Relaxed structures from a DFT study of these cases:
- the step along [1-10] on the (110) surface of WSi2; C11b structure, unreconstructed, one layer high, from the vicinal (3 3 -2) surface with terraces 11.7 Å wide
- the (3 3 -2) surface of WSi2; C11b structure, unreconstructed, vicinal to (110)

They can include metastable forms, forms that only their symmetry keeps from distorting, and reference structures, such as a clean host or a free molecule. Many lattices were held, and may come from another functional.

A slab (46 Si and 24 W atoms), relaxed in PBEsol:
70
Lattice="4.5318 0 0 0 11.9452 0 0 0 29.1" pbc="T T F"
W 1.133 3.688 6.188
Si 3.399 4.832 6.256
Si 1.133 6.198 6.556
W 3.399 7.413 6.893
Si 1.133 8.702 6.968
Si 3.399 10.054 7.212
W 1.133 11.276 7.637
Si 3.399 0.579 7.706
Si 1.133 1.9 7.88
W 3.399 3.222 8.279
Si 1.133 4.47 8.51
Si 3.399 5.756 8.734
W 1.133 7.039 9.043
Si 3.399 8.317 9.217
Si 1.133 9.597 9.472
W 3.399 10.866 9.762
Si 1.133 0.207 9.955
Si 3.399 1.485 10.183
W 1.133 2.757 10.471
Si 3.399 4.034 10.699
Si 1.133 5.325 10.975
W 3.399 6.607 11.235
Si 1.133 7.891 11.466
Si 3.399 9.174 11.706
W 1.133 10.451 11.969
Si 3.399 11.731 12.194
Si 1.133 1.065 12.442
W 3.399 2.344 12.696
Si 1.133 3.614 12.932
Si 3.399 4.904 13.187
W 1.133 6.183 13.441
Si 3.399 7.464 13.686
Si 1.133 8.751 13.939
W 3.399 10.026 14.181
Si 1.133 11.302 14.426
Si 3.399 0.643 14.674
W 1.133 1.919 14.919
Si 3.399 3.194 15.161
Si 1.133 4.482 15.414
W 3.399 5.762 15.659
Si 1.133 7.041 15.913
Si 3.399 8.332 16.168
W 1.133 9.601 16.404
Si 3.399 10.88 16.658
Si 1.133 0.215 16.906
W 3.399 1.494 17.131
Si 1.133 2.772 17.394
Si 3.399 4.054 17.634
W 1.133 5.338 17.865
Si 3.399 6.62 18.125
Si 1.133 7.911 18.401
W 3.399 9.188 18.629
Si 1.133 10.461 18.917
Si 3.399 11.739 19.145
W 1.133 1.079 19.338
Si 3.399 2.349 19.628
Si 1.133 3.628 19.883
W 3.399 4.906 20.057
Si 1.133 6.189 20.366
Si 3.399 7.475 20.59
W 1.133 8.724 20.821
Si 3.399 10.046 21.22
Si 1.133 11.366 21.394
W 3.399 0.669 21.463
Si 1.133 1.891 21.888
Si 3.399 3.243 22.132
W 1.133 4.532 22.207
Si 3.399 5.747 22.544
Si 1.133 7.114 22.844
W 3.399 8.257 22.912

A slab (34 Si and 18 W atoms), relaxed in PBEsol:
52
Lattice="4.5318 0 0 0 11.9452 0 0 0 24.6" pbc="T T F"
W 3.399 3.277 6.151
Si 1.133 4.415 6.229
Si 3.399 5.782 6.528
W 1.133 6.995 6.86
Si 3.399 8.283 6.939
Si 1.133 9.634 7.186
W 3.399 10.853 7.604
Si 1.133 0.152 7.684
Si 3.399 1.481 7.844
W 1.133 2.797 8.246
Si 3.399 4.046 8.476
Si 1.133 5.336 8.704
W 3.399 6.616 9.013
Si 1.133 7.894 9.192
Si 3.399 9.176 9.448
W 1.133 10.442 9.736
Si 3.399 11.726 9.929
Si 1.133 1.06 10.16
W 3.399 2.331 10.438
Si 1.133 3.609 10.67
Si 3.399 4.901 10.945
W 1.133 6.184 11.204
Si 3.399 7.471 11.442
Si 1.133 8.754 11.69
W 3.399 10.026 11.944
Si 1.133 11.309 12.176
Si 3.399 0.636 12.424
W 1.133 1.919 12.656
Si 3.399 3.191 12.91
Si 1.133 4.474 13.158
W 3.399 5.761 13.396
Si 1.133 7.044 13.655
Si 3.399 8.337 13.93
W 1.133 9.615 14.162
Si 3.399 10.885 14.44
Si 1.133 0.219 14.671
W 3.399 1.503 14.864
Si 1.133 2.769 15.152
Si 3.399 4.051 15.408
W 1.133 5.33 15.587
Si 3.399 6.61 15.896
Si 1.133 7.899 16.124
W 3.399 9.149 16.354
Si 1.133 10.464 16.756
Si 3.399 11.793 16.916
W 1.133 1.092 16.996
Si 3.399 2.311 17.414
Si 1.133 3.663 17.661
W 3.399 4.95 17.74
Si 1.133 6.164 18.072
Si 3.399 7.53 18.371
W 1.133 8.669 18.449

A slab (48 Si and 24 W atoms), relaxed in PBEsol:
72
Lattice="4.5318 0 0 0 11.9452 0 0 0 29.6" pbc="T T F"
Si 3.399 2.684 5.852
W 1.133 3.597 6.397
Si 3.399 4.945 6.525
Si 1.133 6.198 6.79
W 3.399 7.437 7.151
Si 1.133 8.722 7.233
Si 3.399 10.048 7.454
Si 3.399 0.59 7.938
W 1.133 11.28 7.891
Si 1.133 1.864 8.121
W 3.399 3.213 8.529
Si 1.133 4.453 8.746
Si 3.399 5.753 8.993
W 1.133 7.029 9.283
Si 3.399 8.314 9.474
Si 1.133 9.594 9.721
W 3.399 10.864 10.004
Si 1.133 0.21 10.213
Si 3.399 1.488 10.425
W 1.133 2.764 10.738
Si 3.399 4.041 10.959
Si 1.133 5.328 11.217
W 3.399 6.612 11.485
Si 1.133 7.889 11.715
Si 3.399 9.174 11.956
W 1.133 10.453 12.216
Si 3.399 11.731 12.443
Si 1.133 1.066 12.697
W 3.399 2.344 12.944
Si 1.133 3.618 13.183
Si 3.399 4.906 13.438
W 1.133 6.185 13.692
Si 3.399 7.464 13.934
Si 1.133 8.751 14.19
W 3.399 10.027 14.431
Si 1.133 11.302 14.675
Si 3.399 0.643 14.925
W 1.133 1.918 15.169
Si 3.399 3.194 15.41
Si 1.133 4.481 15.666
W 3.399 5.76 15.908
Si 1.133 7.04 16.162
Si 3.399 8.327 16.417
W 1.133 9.601 16.656
Si 3.399 10.879 16.903
Si 1.133 0.214 17.157
W 3.399 1.493 17.384
Si 1.133 2.771 17.644
Si 3.399 4.056 17.885
W 1.133 5.333 18.115
Si 3.399 6.617 18.383
Si 1.133 7.904 18.641
W 3.399 9.181 18.862
Si 1.133 10.457 19.175
Si 3.399 11.735 19.387
W 1.133 1.081 19.596
Si 3.399 2.352 19.879
Si 1.133 3.631 20.126
W 3.399 4.916 20.317
Si 1.133 6.192 20.607
Si 3.399 7.492 20.854
W 1.133 8.732 21.071
Si 3.399 10.081 21.479
W 3.399 0.666 21.709
Si 1.133 11.355 21.662
Si 1.133 1.898 22.146
Si 3.399 3.223 22.367
W 1.133 4.509 22.449
Si 3.399 5.748 22.81
Si 1.133 7 23.075
W 3.399 8.348 23.203
Si 1.133 9.262 23.748

A slab (34 Si and 17 W atoms), relaxed in PBEsol:
51
Lattice="4.5318 0 0 0 11.9452 0 0 0 24.4" pbc="T T F"
Si 2.266 4.18 5.853
W 0 5.103 6.383
Si 2.266 6.446 6.512
Si 0 7.697 6.786
W 2.266 8.933 7.14
Si 0 10.218 7.231
Si 2.266 11.541 7.451
W 0 0.827 7.876
Si 2.266 2.085 7.928
Si 0 3.362 8.106
W 2.266 4.71 8.518
Si 0 5.952 8.737
Si 2.266 7.252 8.989
W 0 8.523 9.278
Si 2.266 9.807 9.472
Si 0 11.089 9.719
W 2.266 0.412 9.996
Si 0 1.703 10.201
Si 2.266 2.982 10.419
W 0 4.257 10.723
Si 2.266 5.539 10.955
Si 0 6.824 11.22
W 2.266 8.107 11.482
Si 0 9.387 11.716
Si 2.266 10.662 11.961
W 0 0 12.2
Si 2.266 1.283 12.439
Si 0 2.558 12.684
W 2.266 3.838 12.918
Si 0 5.122 13.18
Si 2.266 6.406 13.445
W 0 7.688 13.677
Si 2.266 8.963 13.981
Si 0 10.242 14.199
W 2.266 11.533 14.404
Si 0 0.856 14.681
Si 2.266 2.139 14.928
W 0 3.422 15.122
Si 2.266 4.693 15.411
Si 0 5.994 15.663
W 2.266 7.236 15.882
Si 0 8.583 16.294
Si 2.266 9.86 16.472
W 0 11.118 16.524
Si 2.266 0.405 16.949
Si 0 1.728 17.169
W 2.266 3.012 17.26
Si 0 4.248 17.614
Si 2.266 5.499 17.888
W 0 6.842 18.017
Si 2.266 7.766 18.547

A slab (48 Si and 23 W atoms), relaxed in PBEsol:
71
Lattice="4.5318 0 0 0 11.9452 0 0 0 29.3" pbc="T T F"
Si 2.266 2.982 6.196
Si 0 4.364 6.297
W 2.266 5.508 6.629
Si 0 6.803 6.71
Si 2.266 8.146 6.963
W 0 9.352 7.376
Si 2.266 10.639 7.429
Si 0 0.005 7.669
W 2.266 1.299 8.028
Si 0 2.519 8.018
Si 2.266 3.853 8.522
W 0 5.13 8.768
Si 2.266 6.402 8.958
Si 0 7.68 9.213
W 2.266 8.951 9.481
Si 0 10.238 9.689
Si 2.266 11.518 9.938
W 0 0.835 10.21
Si 2.266 2.117 10.423
Si 0 3.397 10.661
W 2.266 4.691 10.971
Si 0 5.966 11.196
Si 2.266 7.256 11.437
W 0 8.534 11.697
Si 2.266 9.814 11.929
Si 0 11.103 12.165
W 2.266 0.427 12.433
Si 0 1.698 12.662
Si 2.266 2.984 12.914
W 0 4.261 13.168
Si 2.266 5.541 13.416
Si 0 6.831 13.665
W 2.266 8.108 13.908
Si 0 9.386 14.155
Si 2.266 10.673 14.409
W 0 0 14.65
Si 2.266 1.272 14.891
Si 0 2.559 15.145
W 2.266 3.837 15.392
Si 0 5.114 15.635
Si 2.266 6.404 15.884
W 0 7.684 16.132
Si 2.266 8.961 16.386
Si 0 10.247 16.638
W 2.266 11.518 16.867
Si 0 0.842 17.135
Si 2.266 2.132 17.371
W 0 3.411 17.603
Si 2.266 4.689 17.863
Si 0 5.979 18.104
W 2.266 7.254 18.329
Si 0 8.548 18.639
Si 2.266 9.828 18.877
W 0 11.11 19.09
Si 2.266 0.427 19.362
Si 0 1.707 19.611
W 2.266 2.994 19.819
Si 0 4.266 20.087
Si 2.266 5.544 20.342
W 0 6.815 20.532
Si 2.266 8.092 20.778
Si 0 9.426 21.282
W 2.266 10.646 21.272
Si 0 11.94 21.631
Si 2.266 1.306 21.871
W 0 2.593 21.924
Si 2.266 3.8 22.337
Si 0 5.142 22.59
W 2.266 6.438 22.671
Si 0 7.582 23.003
Si 2.266 8.964 23.104

A slab (36 Si and 17 W atoms), relaxed in PBEsol:
53
Lattice="4.5318 0 0 0 11.9452 0 0 0 24.9" pbc="T T F"
Si 0 2.557 6.226
Si 2.266 3.945 6.308
W 0 5.084 6.647
Si 2.266 6.38 6.731
Si 0 7.721 6.982
W 2.266 8.926 7.391
Si 0 10.216 7.451
Si 2.266 11.523 7.697
Si 2.266 2.092 8.046
W 0 0.872 8.05
Si 0 3.427 8.547
W 2.266 4.7 8.785
Si 0 5.974 8.977
Si 2.266 7.256 9.234
W 0 8.525 9.498
Si 2.266 9.812 9.711
Si 0 11.089 9.969
W 2.266 0.408 10.23
Si 0 1.69 10.451
Si 2.266 2.967 10.687
W 0 4.264 10.993
Si 2.266 5.541 11.218
Si 0 6.828 11.456
W 2.266 8.112 11.718
Si 0 9.391 11.958
Si 2.266 10.677 12.194
W 0 0 12.45
Si 2.266 1.268 12.706
Si 0 2.554 12.942
W 2.266 3.833 13.182
Si 0 5.117 13.444
Si 2.266 6.405 13.682
W 0 7.682 13.907
Si 2.266 8.978 14.213
Si 0 10.255 14.449
W 2.266 11.537 14.67
Si 0 0.856 14.931
Si 2.266 2.133 15.189
W 0 3.421 15.402
Si 2.266 4.689 15.666
Si 0 5.971 15.923
W 2.266 7.245 16.115
Si 0 8.518 16.353
W 0 11.074 16.85
Si 2.266 9.853 16.854
Si 2.266 0.422 17.203
Si 0 1.729 17.449
W 2.266 3.019 17.509
Si 0 4.224 17.918
Si 2.266 5.565 18.169
W 0 6.861 18.253
Si 2.266 8 18.592
Si 0 9.389 18.674
